Relaxed structures from a DFT study of F on O's site in amorphous InGaZnO4 (cooled at 3 K/ps)

They can include metastable forms and reference structures, such as a clean host or a free molecule. Learned potentials proposed many of the starting structures, and made any amorphous part.

A periodic cell (FGa24In24O95Zn24, charge +1), relaxed in r2SCAN:
168
Lattice="12.8984 0 0 0 12.8984 0 0 0 12.8984" pbc="T T T"
Zn 5.842 8.392 0.036
O 1.477 2.893 0.243
Zn 3.366 6.565 0.233
O 9.704 11.936 0.156
O 12.649 7.069 0.346
Ga 7.873 12.195 0.319
O 11.4 1.363 0.37
O 4.696 2.267 0.42
O 7.726 4.295 0.362
Zn 8.015 6.328 0.418
O 11.543 4.042 0.603
O 5.856 12.227 0.589
Ga 10.928 7.679 0.815
O 7.862 1.037 1.048
Zn 5.85 4.761 1.203
O 9.715 6.418 1.193
O 4.841 9.531 1.215
O 7.645 10.589 1.387
Ga 0.917 12.214 1.356
O 6.42 6.832 1.453
Zn 10.609 0.029 1.598
In 12.768 2.445 1.558
O 3.95 5.082 1.554
In 3.121 3.115 1.658
O 2.631 7.663 1.689
O 12.104 11.582 1.672
In 5.813 1.115 1.843
In 8.418 2.855 1.835
O 1 5.054 1.831
Zn 3.108 9.512 2.077
Ga 5.925 10.667 2.107
O 2.302 11.295 2.114
Zn 10.825 5.026 2.154
O 10.773 8.921 2.206
In 0.709 7.117 2.263
Zn 9.009 9.78 2.332
O 0.881 0.835 2.43
O 6.488 3.158 2.616
O 3.975 1.509 2.89
Zn 3.5 6.378 3.002
O 10.188 1.215 3.142
O 11.755 6.536 3.099
O 5.292 12.089 3.119
Zn 3.349 12.546 3.103
O 9.518 3.946 3.162
F 0.533 9.121 3.229
O 12.2 3.488 3.291
In 11.684 10.479 3.346
In 6.722 7.549 3.377
O 2.101 3.259 3.543
Ga 0.823 4.55 3.687
O 6.176 9.546 3.742
O 9.711 11.196 3.712
O 8.734 8.351 3.757
O 7.13 0.941 3.888
Ga 10.495 7.589 3.94
O 1.757 6.244 4.024
O 3.211 9.493 4.138
Zn 8.884 0.093 4.179
Zn 0.749 0.365 4.271
Ga 11.015 2.464 4.254
O 4.779 6.953 4.258
Ga 6.364 2.607 4.482
O 7.136 5.833 4.488
O 4.893 3.771 4.754
Ga 6.039 12.515 4.806
In 3.39 2.254 4.851
O 12.838 11.434 4.875
O 2.566 0.136 4.977
In 8.786 4.774 4.998
Ga 4.823 9.617 5.01
Ga 5.432 5.479 5.138
O 11.081 9.059 5.069
In 1.466 9.869 5.082
O 12.364 1.43 5.305
In 8.951 9.939 5.322
O 10.165 6.357 5.358
O 7.581 11.617 5.444
O 5.273 1.227 5.65
O 10.412 3.464 5.709
O 0.284 4.838 5.668
O 4.833 11.375 5.704
O 7.512 3.24 5.805
Ga 1.378 6.403 5.818
O 9.556 0.605 6.063
O 0.665 8.122 6.065
In 11.448 12.555 6.219
Zn 0.542 2.808 6.402
Zn 11.369 5.096 6.356
Ga 3.326 12.119 6.431
O 2.435 2.87 6.576
O 5.135 8.84 6.646
Zn 9.13 2.347 6.701
O 8.04 8.656 6.664
Ga 11.934 8.787 6.737
O 2.237 10.673 6.854
O 5.352 5.537 6.975
O 2.739 6.182 6.959
Zn 9.104 7.134 6.95
O 10.137 10.952 6.985
In 8.244 12.246 7.32
O 8.56 5.37 7.363
Ga 5.27 1.295 7.557
In 3.371 4.249 7.836
In 6.797 4.204 7.773
In 4.323 7.276 7.77
O 10.807 7.8 7.756
Ga 6.637 9.11 7.755
O 3.803 0.213 7.88
O 12.515 2.598 8.095
O 5.085 3.023 8.122
O 12.679 9.796 8.134
O 12.164 12.57 8.133
O 6.894 0.731 8.155
O 8.581 2.908 8.414
O 11.406 5.138 8.377
Ga 1.621 9.912 8.431
O 7.129 10.72 8.467
O 1.531 4.694 8.879
O 5.986 7.874 8.956
O 2.685 8.394 9.011
In 11.024 11.014 9.024
Ga 12.588 1.102 9.165
Ga 12.768 4.065 9.15
Ga 11.386 6.86 9.218
In 9.296 4.722 9.31
O 9.145 12.515 9.288
O 4.003 5.751 9.457
Zn 2.952 12.851 9.592
In 8.111 1.428 9.836
In 1.956 6.507 9.776
O 2.288 10.971 9.796
O 7.2 4.95 9.871
O 1.313 0.915 9.972
Ga 8.047 11.108 10.002
O 0.023 7.276 10.068
O 9.885 6.531 10.203
O 9.428 9.94 10.285
O 11.344 1.333 10.498
In 5.922 6.567 10.581
O 3.358 2.751 10.803
O 12.403 4.1 10.934
In 3.397 9.284 10.95
O 11.935 11.224 10.937
O 4.33 0.139 11.013
O 6.541 2.195 11.02
O 9.038 3.243 10.988
Zn 9.115 8.1 11.031
Zn 3.741 4.557 11.149
O 5.229 10.095 11.239
Zn 1.013 11.144 11.31
O 7.308 12.092 11.347
Ga 4.782 1.866 11.525
Ga 7.148 3.89 11.503
Zn 1.76 1.818 11.574
Zn 12.858 8.329 11.719
Ga 5.438 11.788 11.739
In 10.889 2.905 11.836
O 2.179 5.713 11.766
O 4.383 7.557 11.792
O 7.42 7.572 11.849
Zn 11.957 0.09 11.868
O 5.517 4.885 11.936
O 1.545 9.367 11.925
O 10.805 8.636 12.14
Zn 10.463 10.518 12.086
O 0.994 12.703 12.485
In 0.43 4.965 12.685

A periodic cell (FGa24In24O95Zn24, charge +1), relaxed in HSE06:
168
Lattice="12.8984 0 0 0 12.8984 0 0 0 12.8984" pbc="T T T"
Zn 3.326 6.593 0.217
O 9.7 11.928 0.191
O 1.484 2.887 0.263
O 7.686 4.326 0.328
O 12.641 7.073 0.349
Ga 7.875 12.196 0.348
O 11.399 1.375 0.371
O 4.703 2.25 0.424
Zn 8 6.38 0.401
O 11.556 4.034 0.584
O 5.855 12.237 0.615
Ga 10.929 7.698 0.825
O 7.864 1.044 1.073
Zn 5.815 4.848 1.13
O 9.713 6.431 1.138
O 4.844 9.532 1.247
O 7.636 10.598 1.415
Ga 0.913 12.211 1.381
O 3.92 5.08 1.523
O 6.421 6.839 1.454
Zn 10.629 0.037 1.607
In 12.768 2.443 1.553
In 3.139 3.105 1.649
O 2.6 7.665 1.693
O 12.111 11.573 1.703
In 8.345 2.907 1.778
O 0.969 5.063 1.829
In 5.812 1.111 1.856
Zn 10.805 5.035 2.106
Zn 3.105 9.509 2.095
Ga 5.926 10.662 2.135
O 2.299 11.298 2.134
O 10.758 8.932 2.215
In 0.687 7.111 2.265
O 0.858 0.835 2.444
Zn 8.996 9.791 2.371
O 6.466 3.126 2.63
O 3.973 1.503 2.885
Zn 3.475 6.364 2.988
O 9.486 3.954 3.075
O 11.719 6.552 3.067
O 5.303 12.086 3.141
Zn 3.362 12.538 3.12
O 10.275 1.145 3.217
F 0.519 9.114 3.247
O 12.214 3.459 3.295
In 6.707 7.542 3.371
In 11.671 10.475 3.363
O 2.134 3.283 3.527
Ga 0.825 4.537 3.676
O 8.721 8.35 3.776
O 6.166 9.529 3.758
O 9.709 11.174 3.757
O 7.149 0.923 3.921
Ga 10.477 7.592 3.942
O 1.732 6.237 4.016
Zn 8.906 0.095 4.21
O 4.78 6.915 4.227
O 3.208 9.498 4.163
Zn 0.75 0.338 4.281
Ga 11.09 2.403 4.286
Ga 6.373 2.588 4.488
O 7.149 5.847 4.497
In 3.402 2.262 4.832
O 4.912 3.759 4.768
Ga 6.053 12.51 4.825
In 8.796 4.75 4.912
O 12.826 11.416 4.894
O 2.573 0.147 4.983
Ga 4.822 9.628 5.023
Ga 5.447 5.469 5.125
O 11.074 9.045 5.083
In 1.463 9.865 5.091
O 10.148 6.327 5.33
O 12.401 1.408 5.355
In 8.954 9.934 5.352
O 7.58 11.6 5.485
O 5.274 1.225 5.648
O 10.405 3.452 5.66
O 0.28 4.837 5.669
O 4.831 11.379 5.715
O 7.527 3.26 5.782
Ga 1.376 6.396 5.809
O 9.567 0.597 6.106
O 0.674 8.12 6.061
In 11.449 12.545 6.245
Zn 0.58 2.812 6.429
Zn 11.352 5.076 6.351
Ga 3.327 12.129 6.433
O 2.471 2.888 6.558
O 5.143 8.84 6.649
Zn 9.127 2.362 6.685
O 8.055 8.663 6.697
Ga 11.944 8.771 6.735
O 2.754 6.188 6.929
Zn 9.104 7.117 6.921
O 2.23 10.686 6.851
O 5.361 5.549 6.961
O 10.138 10.957 7.015
In 8.242 12.247 7.342
O 8.566 5.367 7.379
Ga 5.266 1.313 7.548
In 6.808 4.224 7.747
O 10.835 7.751 7.724
In 3.388 4.271 7.808
In 4.325 7.276 7.756
Ga 6.638 9.114 7.766
O 3.806 0.226 7.876
O 6.886 0.739 8.143
O 12.562 2.588 8.117
O 5.1 3.046 8.098
O 12.68 9.789 8.128
O 12.158 12.567 8.15
O 8.573 2.925 8.402
O 11.402 5.106 8.384
Ga 1.621 9.913 8.422
O 7.135 10.716 8.492
O 1.534 4.707 8.85
O 5.961 7.883 8.957
O 2.673 8.388 8.998
In 11.037 11.006 9.029
Ga 12.613 1.092 9.178
Ga 12.783 4.064 9.156
Ga 11.388 6.833 9.203
In 9.283 4.733 9.309
O 9.114 12.552 9.31
O 3.989 5.756 9.434
Zn 2.976 12.841 9.597
In 8.096 1.462 9.802
In 1.95 6.503 9.761
O 2.296 10.96 9.788
O 7.192 4.962 9.862
O 1.325 0.884 9.996
Ga 8.061 11.123 10.014
O 0.02 7.257 10.051
O 9.885 6.538 10.184
O 9.449 9.962 10.271
O 11.378 1.344 10.508
In 5.911 6.575 10.571
O 3.374 2.736 10.819
O 12.429 4.094 10.938
In 3.37 9.274 10.923
O 11.936 11.237 10.932
O 4.358 0.13 11.02
O 6.553 2.199 11.018
O 9.055 3.261 10.976
Zn 9.129 8.11 11.023
Zn 3.722 4.556 11.12
O 5.181 10.08 11.316
Zn 1.014 11.145 11.309
O 7.302 12.025 11.394
Ga 4.798 1.856 11.534
Ga 7.137 3.905 11.475
Zn 1.779 1.812 11.587
O 2.162 5.712 11.747
Zn 12.845 8.309 11.708
In 10.902 2.91 11.821
O 4.359 7.557 11.765
O 7.402 7.606 11.817
Ga 5.439 11.779 11.776
Zn 11.977 0.101 11.878
O 5.499 4.895 11.897
O 1.532 9.355 11.89
O 10.799 8.649 12.149
Zn 10.471 10.535 12.084
O 0.994 12.685 12.51
In 0.43 4.965 12.689
Zn 5.809 8.497 12.84

A periodic cell (FGa24In24O95Zn24, charge -1), relaxed in r2SCAN:
168
Lattice="12.8984 0 0 0 12.8984 0 0 0 12.8984" pbc="T T T"
Zn 5.857 8.361 0.1
O 1.518 2.937 0.212
O 9.706 11.92 0.169
Zn 3.374 6.592 0.281
Ga 7.868 12.186 0.323
O 11.385 1.347 0.351
O 4.706 2.292 0.374
O 7.76 4.272 0.394
Zn 8.028 6.312 0.432
O 12.651 7.072 0.37
O 11.573 4.062 0.515
O 5.829 12.229 0.591
Ga 10.934 7.699 0.836
O 7.846 1.038 1.021
O 9.741 6.405 1.155
O 4.836 9.509 1.248
Zn 5.89 4.763 1.269
O 7.633 10.609 1.415
Ga 0.909 12.167 1.358
In 12.805 2.397 1.48
O 6.446 6.837 1.474
Zn 10.622 0.013 1.621
In 3.152 3.111 1.627
O 3.974 5.088 1.576
In 5.814 1.124 1.822
O 1.027 5.091 1.835
O 2.644 7.648 1.751
O 12.094 11.602 1.769
In 8.457 2.804 1.896
O 2.388 11.326 2.001
Zn 10.837 5.008 2.109
Ga 5.905 10.672 2.123
O 10.762 8.933 2.218
Zn 3.093 9.51 2.162
In 0.693 7.137 2.312
O 0.937 0.83 2.39
Zn 9.025 9.831 2.357
O 6.5 3.163 2.613
O 4.004 1.52 2.868
F 0.566 9.179 3.004
O 10.119 1.286 3.102
Zn 3.442 6.336 3.07
O 11.72 6.527 3.094
O 5.304 12.109 3.129
Zn 3.345 12.55 3.101
O 12.192 3.456 3.167
O 9.524 3.991 3.169
In 6.707 7.579 3.406
In 11.731 10.446 3.428
O 2.15 3.265 3.495
Ga 0.819 4.493 3.647
O 9.736 11.206 3.735
O 8.712 8.378 3.753
O 6.141 9.567 3.768
O 7.154 0.969 3.88
Ga 10.469 7.599 3.935
O 1.676 6.245 4.104
Zn 8.902 0.098 4.201
Zn 0.733 0.323 4.232
Ga 11.024 2.51 4.235
O 3.169 9.637 4.187
O 4.767 6.954 4.263
O 7.134 5.81 4.425
Ga 6.383 2.631 4.492
In 3.401 2.269 4.839
O 4.907 3.79 4.776
Ga 6.063 12.541 4.806
O 12.796 11.531 4.887
O 2.581 0.188 4.954
In 8.812 4.829 5.027
Ga 4.786 9.68 5.038
O 11.095 9.016 5.077
Ga 5.448 5.501 5.155
O 12.343 1.437 5.25
In 1.407 9.598 5.287
O 10.142 6.413 5.378
In 8.989 9.942 5.359
O 7.61 11.65 5.439
O 5.296 1.259 5.64
O 0.347 4.502 5.55
O 10.463 3.542 5.695
O 4.869 11.431 5.743
O 7.549 3.265 5.8
Ga 1.343 6.095 5.934
O 9.577 0.651 6.069
In 11.454 12.555 6.21
Zn 11.511 5.238 6.319
Zn 0.564 2.689 6.385
Ga 3.323 12.166 6.418
O 2.476 2.784 6.621
O 7.982 8.655 6.63
Zn 9.212 2.409 6.695
Ga 12.165 8.575 6.677
O 5.094 8.871 6.666
O 2.901 6.041 6.823
O 12.799 6.826 6.777
O 2.297 10.74 6.911
O 5.506 5.62 6.979
Zn 9.154 7.212 7.007
O 10.081 10.997 6.995
In 8.255 12.287 7.324
O 8.586 5.429 7.38
Ga 5.265 1.316 7.547
In 6.848 4.225 7.766
In 4.342 7.249 7.759
Ga 6.615 9.139 7.751
O 3.796 0.257 7.889
In 3.374 4.185 7.89
O 10.72 8.089 7.867
O 6.888 0.766 8.143
O 12.511 2.533 8.085
O 5.13 3.054 8.11
O 12.183 12.471 8.131
O 12.797 9.634 8.192
O 8.603 2.939 8.403
O 11.361 5.083 8.448
Ga 1.701 9.953 8.453
O 7.125 10.743 8.464
O 1.5 4.734 8.784
In 11.086 10.776 8.926
O 5.977 7.91 8.974
O 2.718 8.373 8.996
Ga 12.769 4.028 9.105
Ga 11.401 6.901 9.099
Ga 12.558 1.026 9.152
In 9.318 4.755 9.313
O 9.105 12.565 9.301
O 3.995 5.764 9.444
Zn 2.93 12.87 9.612
In 8.112 1.462 9.818
In 1.933 6.512 9.763
O 7.225 4.968 9.893
O 2.33 10.979 9.857
O 1.304 0.973 9.964
Ga 8.057 11.141 9.991
O 12.877 7.125 10.136
O 9.926 6.564 10.177
O 9.408 9.94 10.278
O 11.302 1.262 10.477
In 5.975 6.602 10.589
O 3.412 2.879 10.689
O 12.717 3.79 10.937
O 11.922 11.144 10.861
O 4.359 0.189 10.972
O 6.55 2.235 11.007
O 9.08 3.265 10.985
Zn 9.14 8.094 11.02
In 3.422 9.254 10.956
Zn 3.815 4.659 11.179
O 5.216 10.121 11.243
Zn 1.641 2.256 11.307
Zn 0.985 11.04 11.323
O 7.301 12.073 11.369
Ga 4.768 1.915 11.477
Ga 7.186 3.907 11.531
Zn 12.813 8.288 11.698
Ga 5.424 11.816 11.734
Zn 11.944 0.031 11.838
In 10.94 2.866 11.79
O 2.204 5.742 11.77
O 4.418 7.547 11.82
O 7.448 7.583 11.871
O 1.546 9.255 11.87
O 5.573 4.928 11.966
Zn 10.446 10.53 12.036
O 10.806 8.646 12.153
O 0.874 12.559 12.482
In 0.456 5.004 12.697

A periodic cell (FGa24In24O95Zn24, charge -1), relaxed in HSE06:
168
Lattice="12.8984 0 0 0 12.8984 0 0 0 12.8984" pbc="T T T"
Zn 5.831 8.388 0.077
O 1.521 2.931 0.228
O 9.705 11.912 0.194
Zn 3.341 6.602 0.267
Ga 7.872 12.182 0.346
O 11.387 1.358 0.351
O 4.718 2.283 0.382
O 7.735 4.29 0.367
Zn 8.021 6.34 0.419
O 12.645 7.068 0.374
O 11.586 4.055 0.494
O 5.828 12.236 0.614
Ga 10.936 7.715 0.844
O 7.848 1.039 1.046
O 9.743 6.417 1.112
Zn 5.865 4.795 1.216
O 4.836 9.514 1.275
O 7.628 10.62 1.443
Ga 0.901 12.158 1.385
In 12.806 2.391 1.475
O 3.955 5.08 1.549
O 6.447 6.857 1.468
Zn 10.637 0.021 1.627
In 3.163 3.1 1.617
In 5.814 1.119 1.833
O 1.004 5.096 1.835
O 2.619 7.645 1.75
O 12.093 11.594 1.805
In 8.408 2.841 1.852
O 2.374 11.321 2.035
Zn 10.829 5.016 2.071
Ga 5.906 10.673 2.144
O 10.749 8.937 2.231
Zn 3.092 9.503 2.181
In 0.677 7.129 2.315
O 0.913 0.826 2.404
Zn 9.014 9.841 2.396
O 6.484 3.149 2.612
O 4.003 1.514 2.86
F 0.543 9.159 3.021
O 9.494 4.006 3.092
Zn 3.426 6.324 3.054
O 11.695 6.54 3.07
O 5.311 12.107 3.149
Zn 3.353 12.545 3.115
O 10.168 1.248 3.152
O 12.2 3.434 3.164
In 6.698 7.578 3.401
O 2.175 3.279 3.479
In 11.719 10.44 3.45
Ga 0.822 4.478 3.638
O 8.7 8.378 3.77
O 6.131 9.554 3.78
O 9.73 11.19 3.777
O 7.159 0.962 3.901
Ga 10.456 7.605 3.933
O 1.662 6.234 4.096
Zn 8.914 0.104 4.228
Zn 0.73 0.303 4.246
O 4.772 6.922 4.232
O 3.17 9.619 4.213
Ga 11.081 2.46 4.252
O 7.146 5.828 4.431
Ga 6.387 2.621 4.488
In 3.41 2.272 4.82
O 4.919 3.782 4.772
Ga 6.07 12.542 4.822
O 12.76 11.535 4.905
O 2.584 0.196 4.962
In 8.822 4.811 4.952
Ga 5.462 5.491 5.136
O 11.085 9.006 5.088
Ga 4.789 9.688 5.051
O 12.369 1.428 5.29
In 1.417 9.578 5.305
O 10.129 6.39 5.353
In 8.996 9.946 5.388
O 0.351 4.492 5.541
O 7.608 11.649 5.472
O 5.292 1.261 5.636
O 10.454 3.533 5.647
O 4.864 11.436 5.748
O 7.555 3.289 5.775
Ga 1.338 6.088 5.921
O 9.582 0.647 6.105
In 11.449 12.553 6.234
Zn 11.504 5.228 6.301
Zn 0.596 2.694 6.403
Ga 3.323 12.173 6.422
O 2.51 2.808 6.598
Zn 9.202 2.427 6.676
Ga 12.169 8.561 6.672
O 7.995 8.67 6.655
O 5.104 8.871 6.671
O 2.886 6.07 6.825
O 12.793 6.811 6.756
O 2.299 10.744 6.913
O 5.489 5.619 6.961
Zn 9.154 7.202 6.983
O 10.078 11.006 7.029
In 8.251 12.29 7.345
O 8.586 5.432 7.391
Ga 5.255 1.336 7.537
In 6.853 4.249 7.743
In 4.346 7.253 7.752
Ga 6.619 9.146 7.762
O 3.794 0.271 7.886
In 3.391 4.216 7.853
O 10.731 8.064 7.852
O 6.876 0.778 8.124
O 12.551 2.527 8.101
O 5.138 3.078 8.088
O 12.177 12.474 8.143
O 12.799 9.63 8.189
O 8.589 2.96 8.388
Ga 1.702 9.951 8.449
O 11.365 5.065 8.453
O 7.131 10.742 8.486
O 1.515 4.727 8.775
In 11.111 10.769 8.929
O 5.969 7.907 8.969
O 2.714 8.368 8.994
Ga 12.783 4.029 9.109
Ga 11.402 6.883 9.085
Ga 12.582 1.021 9.162
In 9.309 4.768 9.307
O 9.062 12.609 9.324
O 3.986 5.772 9.422
Zn 2.95 12.861 9.622
In 1.93 6.505 9.742
In 8.085 1.5 9.782
O 7.221 4.98 9.883
O 2.332 10.97 9.852
O 1.316 0.953 9.988
Ga 8.07 11.154 10.005
O 12.882 7.117 10.111
O 9.929 6.567 10.162
O 9.43 9.961 10.264
O 11.335 1.27 10.485
In 5.979 6.616 10.586
O 3.43 2.87 10.714
O 12.739 3.785 10.938
In 3.403 9.241 10.944
O 11.926 11.154 10.854
O 4.385 0.18 10.985
O 6.559 2.241 11.008
O 9.101 3.284 10.968
Zn 9.158 8.103 11.013
Zn 3.812 4.666 11.146
Zn 1.65 2.278 11.3
O 5.171 10.109 11.295
Zn 0.987 11.034 11.324
O 7.296 12.006 11.413
Ga 4.782 1.905 11.491
Ga 7.181 3.923 11.506
Zn 12.811 8.258 11.691
Zn 11.967 0.04 11.845
In 10.951 2.867 11.777
O 2.188 5.739 11.751
O 4.407 7.541 11.807
O 7.445 7.598 11.848
O 1.539 9.241 11.846
Ga 5.424 11.799 11.766
O 5.568 4.94 11.938
Zn 10.455 10.543 12.029
O 10.807 8.656 12.161
O 0.872 12.527 12.511
In 0.463 4.997 12.703
